Relaxed point defects in Bi3Sb2Te2 (C2/m)

Each is one defect in a periodic cell, named by the atoms that it adds and removes. Nearby atoms may have rearranged, and its site needn't be the most stable one. Unless it was free, the lattice is the bulk crystal's, which may come from another functional.

One Te vacancy (Bi24Sb16Te15), relaxed in r2SCAN+rVV10:
55
Lattice="2.6105 8.8972 -7.0245 5.221 0 -14.0489 -7.7589 17.7944 -21.056" pbc="T T T"
Te -0.352 20.006 -35.138
Bi 1.395 17.891 -32.674
Sb -2.388 17.826 -31.975
Sb -2.615 22.337 -32.034
Bi -1.314 20.16 -30.5
Bi -0.944 16.058 -29.997
Bi 0.587 18.141 -28.19
Te 0.403 13.333 -28.142
Bi 2.529 15.728 -28.03
Bi -5.131 17.769 -27.985
Te -2.955 15.55 -27.856
Te -2.941 20 -27.912
Bi -5.187 22.162 -27.846
Bi -1.291 17.794 -25.762
Bi -1.233 13.163 -25.623
Sb 2.67 11.072 -24.899
Sb 2.653 15.547 -24.925
Sb -5.197 17.717 -24.879
Sb -5.113 22.512 -24.832
Sb -0.089 15.533 -24.19
Sb -0.011 11.075 -23.859
Bi -3.927 20.087 -23.558
Bi 3.888 13.315 -23.315
Bi -3.875 15.484 -23.282
Te 5.612 11.141 -21.238
Te -2.142 13.269 -21.115
Bi -0.054 15.508 -21.057
Te -2.195 17.805 -21.146
Te 2.108 13.242 -20.951
Te 2.119 8.984 -20.94
Te -5.621 15.574 -20.908
Bi 3.831 6.832 -18.862
Bi 3.911 11.087 -18.752
Bi -3.871 13.379 -18.733
Sb 0.057 11.12 -18.251
Sb 0.127 15.523 -17.898
Sb 5.083 4.499 -17.32
Sb 5.216 8.904 -17.186
Sb -2.598 11.128 -17.198
Sb -2.637 15.599 -17.144
Bi 1.24 8.998 -16.5
Bi 1.286 13.176 -16.433
Bi 5.215 4.447 -14.221
Te 3.027 6.682 -14.246
Te 3.011 11.069 -14.099
Bi -2.602 11.155 -14.051
Te -0.419 8.899 -14.02
Te -0.361 13.284 -13.952
Bi 1.131 6.443 -11.956
Bi 1.183 11.087 -11.746
Sb 2.397 8.741 -10.253
Sb 2.41 4.443 -10.142
Bi -1.319 8.849 -9.243
Bi 2.598 8.886 -7.169
Te 0.41 6.619 -7.137
